Relaxed surfaces of Zn4Al (R-3m)

Miller indices refer to the conventional cell with roughly a = 2.8 Å, c = 33.8 Å. A slab's termination, or an adsorbate's site, needn't be the most stable one. Unless it was free, the lattice is the bulk crystal's, which may come from another functional.

A (0001) slab (1 Al and 4 Zn atoms), relaxed in RPBE:
5
Lattice="2.883 0 0 -1.4415 2.4968 0 0 0 22.9022" pbc="T T F"
Zn 0 0 6.843
Zn 1.442 0.832 9.151
Al 0 1.665 11.451
Zn 0 0 13.751
Zn 1.442 0.832 16.059

A (0001) slab with O added as an adsorbate (3 Al, 1 O and 12 Zn atoms), relaxed in RPBE with the first 9 atoms held:
16
Lattice="0 4.9935 0 -4.3245 2.4968 0 0 0 22.9022" pbc="T T F"
Zn 0 0 5.593
Zn -1.442 2.497 5.593
Zn -2.883 4.994 5.593
Zn -1.442 0.832 7.901
Zn -2.883 3.329 7.901
Zn 0 3.329 7.901
Al -2.883 1.665 10.201
Al 0 1.665 10.201
Al -1.442 4.161 10.201
Zn 0 0 12.421
Zn -1.442 2.497 12.616
Zn -2.883 4.994 12.616
Zn -1.555 0.898 14.904
Zn 0 3.198 14.904
Zn -2.77 3.394 14.904
O 0 0 15.691

A (0001) slab with O added as an adsorbate (3 Al, 1 O and 12 Zn atoms), relaxed in RPBE with the first 9 atoms held:
16
Lattice="0 4.9935 0 -4.3245 2.4968 0 0 0 22.9022" pbc="T T F"
Zn 0 0 5.593
Zn -1.442 2.497 5.593
Zn -2.883 4.994 5.593
Zn -1.442 0.832 7.901
Zn -2.883 3.329 7.901
Zn 0 3.329 7.901
Al -2.883 1.665 10.201
Al 0 1.665 10.201
Al -1.442 4.161 10.201
Zn -0.004 0.002 12.571
Zn -1.438 2.499 12.571
Zn -2.883 4.989 12.571
Zn -1.356 0.783 14.944
Zn -0.086 3.28 14.944
Zn -2.883 3.428 14.944
O -2.883 1.665 15.804

A (0001) slab with CO added as an adsorbate (3 Al, 1 C, 1 O and 12 Zn atoms), relaxed in RPBE with the first 9 atoms held:
17
Lattice="0 4.9935 0 -4.3245 2.4968 0 0 0 22.9022" pbc="T T F"
Zn 0 0 5.593
Zn -1.442 2.497 5.593
Zn -2.883 4.994 5.593
Zn -1.442 0.832 7.901
Zn -2.883 3.329 7.901
Zn 0 3.329 7.901
Al -2.883 1.665 10.201
Al 0 1.665 10.201
Al -1.442 4.161 10.201
Zn -1.426 2.514 12.485
Zn -0.083 4.949 12.524
Zn -2.863 5.003 12.486
Zn -3.033 3.244 14.65
Zn -1.598 0.977 14.881
Zn -4.279 5.621 14.88
C -0.953 4.448 16.425
O -0.968 4.439 17.595

A (0001) slab with CO added as an adsorbate (3 Al, 1 C, 1 O and 12 Zn atoms), relaxed in RPBE with the first 9 atoms held:
17
Lattice="0 4.9935 0 -4.3245 2.4968 0 0 0 22.9022" pbc="T T F"
Zn 0 0 5.593
Zn -1.442 2.497 5.593
Zn -2.883 4.994 5.593
Zn -1.442 0.832 7.901
Zn -2.883 3.329 7.901
Zn 0 3.329 7.901
Al -2.883 1.665 10.201
Al 0 1.665 10.201
Al -1.442 4.161 10.201
Zn -4.324 2.497 12.517
Zn -1.441 2.497 12.518
Zn -2.883 4.993 12.516
Zn -1.441 0.832 14.843
Zn -2.882 3.329 14.845
Zn -4.324 5.825 14.843
C -2.648 3.157 19.746
O -3.155 3.999 20.324

A (0001) slab with CO added as an adsorbate (3 Al, 1 C, 1 O and 12 Zn atoms), relaxed in RPBE with the first 9 atoms held:
17
Lattice="0 4.9935 0 -4.3245 2.4968 0 0 0 22.9022" pbc="T T F"
Zn 0 0 5.593
Zn -1.442 2.497 5.593
Zn -2.883 4.994 5.593
Zn -1.442 0.832 7.901
Zn -2.883 3.329 7.901
Zn 0 3.329 7.901
Al -2.883 1.665 10.201
Al 0 1.665 10.201
Al -1.442 4.161 10.201
Zn -1.632 2.606 12.413
Zn -2.693 5.102 12.413
Zn -2.166 1.376 14.715
Zn -2.159 3.873 14.715
Zn 0 0.133 15.274
Zn 0 2.628 15.645
C 0 2.622 17.732
O 0 2.587 18.883

A (0001) slab (3 Al and 12 Zn atoms), relaxed in RPBE with the first 9 atoms held:
15
Lattice="0 4.9935 0 -4.3245 2.4968 0 0 0 22.9022" pbc="T T F"
Zn 0 0 5.593
Zn -1.442 2.497 5.593
Zn -2.883 4.994 5.593
Zn -1.442 0.832 7.901
Zn -2.883 3.329 7.901
Zn 0 3.329 7.901
Al -2.883 1.665 10.201
Al 0 1.665 10.201
Al -1.442 4.161 10.201
Zn -4.324 2.497 12.517
Zn -1.441 2.497 12.518
Zn -2.883 4.993 12.516
Zn -1.441 0.832 14.843
Zn -2.882 3.329 14.845
Zn -4.324 5.825 14.843

A (0001) slab (1 Al and 4 Zn atoms), relaxed in r2SCAN:
5
Lattice="2.7774 0 0 -1.3887 2.4053 0 0 0 22.769" pbc="T T F"
Zn 0 0 6.935
Zn 1.389 0.802 9.148
Al 0 1.604 11.384
Zn 0 0 13.621
Zn 1.389 0.802 15.834

A (01-15) slab (6 Al and 24 Zn atoms), relaxed in r2SCAN:
30
Lattice="2.7774 0 0 1.3887 11.7088 0 0 0 25.2693" pbc="T T F"
Zn 1.389 2.225 6.897
Zn 2.777 4.506 6.903
Zn 1.389 6.816 6.901
Al 2.777 9.274 6.914
Zn 1.389 11.666 6.889
Zn 2.777 1.408 9.238
Zn 1.389 3.716 9.249
Al 1.389 8.396 9.203
Zn 2.777 10.804 9.214
Zn 2.777 6.01 9.25
Zn 1.389 0.579 11.502
Zn 2.777 2.886 11.525
Al 2.777 7.575 11.483
Zn 1.389 9.959 11.457
Zn 1.389 5.186 11.56
Zn 2.777 9.173 13.709
Zn 1.389 11.473 13.744
Zn 1.389 2.071 13.768
Zn 2.777 4.4 13.812
Al 1.389 6.784 13.787
Zn 2.777 1.242 16.031
Zn 1.389 8.35 16.019
Zn 2.777 10.643 16.02
Zn 1.389 3.555 16.055
Al 2.777 5.963 16.066
Zn 1.389 0.425 18.373
Zn 2.777 2.693 18.38
Al 1.389 5.085 18.356
Zn 2.777 7.543 18.369
Zn 1.389 9.853 18.367

A (01-12) slab (12 Al and 48 Zn atoms), relaxed in r2SCAN:
60
Lattice="2.7774 0 0 0 22.2349 0 0 0 28.2207" pbc="T T F"
Al 0 21.864 6.926
Zn 1.389 19.57 7.504
Zn 1.389 8.245 7.749
Zn 0 6.078 7.827
Zn 0 17.383 7.875
Zn 1.389 3.957 8.345
Zn 1.389 15.193 8.334
Zn 0 1.771 8.601
Zn 0 12.982 8.774
Al 1.389 10.667 9.112
Al 1.389 21.734 9.349
Zn 0 19.408 9.935
Zn 0 8.348 9.987
Zn 1.389 6.061 10.345
Zn 1.389 17.175 10.343
Zn 0 3.828 10.77
Zn 0 14.951 10.769
Zn 1.389 1.58 11.134
Zn 1.389 12.724 11.199
Al 0 10.439 11.615
Al 0 21.477 11.729
Zn 1.389 8.093 12.298
Zn 1.389 19.164 12.293
Zn 0 5.814 12.734
Zn 0 16.916 12.717
Zn 1.389 3.539 13.133
Zn 1.389 14.67 13.153
Zn 0 1.278 13.544
Zn 0 12.415 13.558
Al 1.389 10.1 14.061
Al 1.389 21.171 14.16
Zn 0 7.758 14.676
Zn 0 18.856 14.663
Zn 1.389 5.497 15.088
Zn 1.389 16.6 15.068
Zn 0 3.222 15.487
Zn 0 14.355 15.503
Zn 1.389 0.943 15.922
Zn 1.389 12.106 15.928
Al 0 9.794 16.491
Al 0 20.832 16.605
Zn 1.389 18.546 17.022
Zn 1.389 7.456 17.087
Zn 0 5.208 17.451
Zn 0 16.32 17.451
Zn 1.389 2.975 17.876
Zn 1.389 14.095 17.878
Zn 0 0.688 18.234
Zn 0 11.862 18.286
Al 1.389 9.537 18.872
Al 1.389 20.604 19.108
Zn 0 18.289 19.447
Zn 0 7.265 19.62
Zn 1.389 5.079 19.875
Zn 1.389 16.078 19.886
Zn 0 13.888 20.346
Zn 0 2.958 20.394
Zn 1.389 0.791 20.472
Zn 1.389 11.7 20.716
Al 0 9.406 21.295

A (01-18) slab (12 Al and 48 Zn atoms), relaxed in r2SCAN:
60
Lattice="2.7774 0 0 0 25.4689 0 0 0 26.4073" pbc="T T F"
Al 0 0.343 6.991
Zn 1.389 15.304 7.41
Zn 1.389 2.586 7.46
Zn 0 17.442 7.73
Zn 0 4.747 7.88
Zn 1.389 19.599 8.15
Zn 1.389 6.923 8.256
Zn 0 21.795 8.514
Zn 0 9.108 8.648
Al 1.389 24.183 8.759
Al 1.389 11.445 8.981
Zn 0 13.781 9.025
Zn 0 1.206 9.505
Zn 1.389 3.506 10.011
Zn 1.389 16.111 9.957
Zn 0 18.381 10.338
Zn 0 5.741 10.464
Zn 1.389 20.633 10.706
Zn 1.389 7.971 10.851
Al 0 22.995 10.957
Al 0 10.316 11.147
Zn 1.389 12.705 11.385
Zn 1.389 25.32 11.362
Zn 0 14.907 11.913
Zn 0 2.194 11.957
Zn 1.389 4.511 12.51
Zn 1.389 17.189 12.454
Zn 0 19.452 12.841
Zn 0 6.773 12.987
Al 1.389 21.809 13.127
Al 1.389 9.126 13.281
Zn 0 24.162 13.42
Zn 0 11.482 13.567
Zn 1.389 0.954 13.897
Zn 1.389 13.745 13.953
Zn 0 3.271 14.45
Zn 0 16.027 14.494
Zn 1.389 5.615 15.045
Zn 1.389 18.23 15.022
Al 0 20.618 15.26
Al 0 7.94 15.45
Zn 1.389 22.963 15.556
Zn 1.389 10.302 15.701
Zn 0 25.193 15.943
Zn 0 12.554 16.069
Zn 1.389 1.959 16.396
Zn 1.389 14.823 16.45
Zn 0 4.26 16.903
Zn 0 17.154 17.382
Al 1.389 19.489 17.426
Al 1.389 6.752 17.649
Zn 0 21.826 17.759
Zn 0 9.139 17.894
Zn 1.389 24.012 18.151
Zn 1.389 11.335 18.257
Zn 0 0.718 18.527
Zn 0 13.492 18.677
Zn 1.389 2.879 18.947
Zn 1.389 15.631 18.997
Al 0 5.123 19.416
